Relaxed point defects in Ti2C (Fd-3m)

Each is one defect in a periodic cell, named by the atoms that it adds and removes. Nearby atoms may have rearranged, and its site needn't be the most stable one. Unless it was free, the lattice is the bulk crystal's, which may come from another functional.

One interstitial Be atom (BeC32Ti64), relaxed in r2SCAN with the lattice free:
97
Lattice="-8.6319 -0.0182 8.632 0.0183 8.632 8.6319 -17.2456 17.2457 17.2457" pbc="T T T"
Ti -2.091 2.204 2.217
Ti -4.244 2.099 4.369
Ti -6.346 2.217 6.538
C -6.432 4.34 6.463
Ti -4.343 4.267 6.53
Ti -2.104 6.505 6.53
Ti -6.411 4.251 8.572
C -4.308 4.315 8.636
C -2.152 6.471 8.636
Ti -8.555 2.068 8.746
Ti -4.255 6.418 8.695
Ti -8.568 8.681 10.709
Ti -8.673 4.236 10.849
Ti -6.412 6.525 10.846
C -4.312 6.474 10.795
C -6.466 8.629 10.787
Ti -4.363 8.574 10.846
Ti -8.686 10.849 12.812
Ti -10.723 4.235 12.881
C -6.466 6.466 12.95
Ti -6.415 8.578 12.899
C -4.303 8.629 12.95
C -10.809 10.774 12.897
Ti -8.568 6.388 13.001
Ti -10.83 8.665 12.986
Ti -12.898 10.707 12.971
Ti -12.898 8.65 15.028
Ti -10.895 10.699 15.02
Ti -8.537 13.057 15.02
C -10.809 8.576 15.095
Ti -15.055 10.819 15.14
C -12.972 10.756 15.077
Be -8.611 10.774 15.095
Ti -12.997 12.868 15.138
Ti -8.686 8.491 15.17
Ti -10.72 8.555 17.204
C -15.097 10.765 17.241
Ti -12.997 10.817 17.189
Ti -15.03 12.867 17.188
C -12.919 12.92 17.24
C -10.757 15.082 17.24
Ti -8.655 15.16 17.189
Ti -15.15 8.663 17.309
Ti -17.199 10.711 17.283
Ti -10.808 12.97 17.291
Ti -12.86 15.023 17.295
C -17.243 17.208 17.274
Ti -15.15 10.713 19.341
Ti -12.86 12.974 19.344
Ti -10.811 15.023 19.344
Ti -19.368 10.823 19.44
C -17.262 10.774 19.366
Ti -17.311 12.88 19.44
C -10.757 12.92 19.403
C -12.911 15.074 19.395
C -15.07 17.233 19.398
Ti -17.176 17.282 19.364
Ti -15.119 19.339 19.364
C -17.225 19.388 19.437
Ti -15.012 15.131 19.451
Ti -12.968 17.174 19.451
Ti -19.352 12.865 21.508
C -17.243 12.954 21.529
Ti -12.968 15.131 21.495
Ti -15.016 17.178 21.499
Ti -17.288 19.451 21.52
Ti -15.134 12.975 21.618
Ti -17.176 15.043 21.602
C -15.07 15.078 21.554
C -12.915 17.233 21.554
Ti -19.457 17.294 21.615
C -19.39 19.397 21.562
C -17.234 21.552 21.562
Ti -15.119 15.043 23.659
C -17.225 15.117 23.709
C -19.39 17.242 23.718
Ti -21.489 17.294 23.665
Ti -19.432 19.343 23.664
C -21.515 19.406 23.727
Ti -17.18 21.595 23.664
C -15.079 21.552 23.718
C -17.243 23.677 23.727
Ti -15.131 23.652 23.665
Ti -19.337 15.142 23.77
Ti -17.288 17.199 23.772
Ti -19.337 17.174 25.82
Ti -21.588 19.455 25.833
Ti -17.292 23.751 25.833
C -17.234 17.242 25.873
Ti -23.766 17.279 25.928
C -23.677 19.388 25.906
Ti -19.453 21.616 25.936
Ti -21.5 21.619 27.984
C -19.398 21.561 28.037
Ti -19.457 23.663 27.984
Ti -21.608 23.771 30.141
Ti -23.764 21.601 30.247
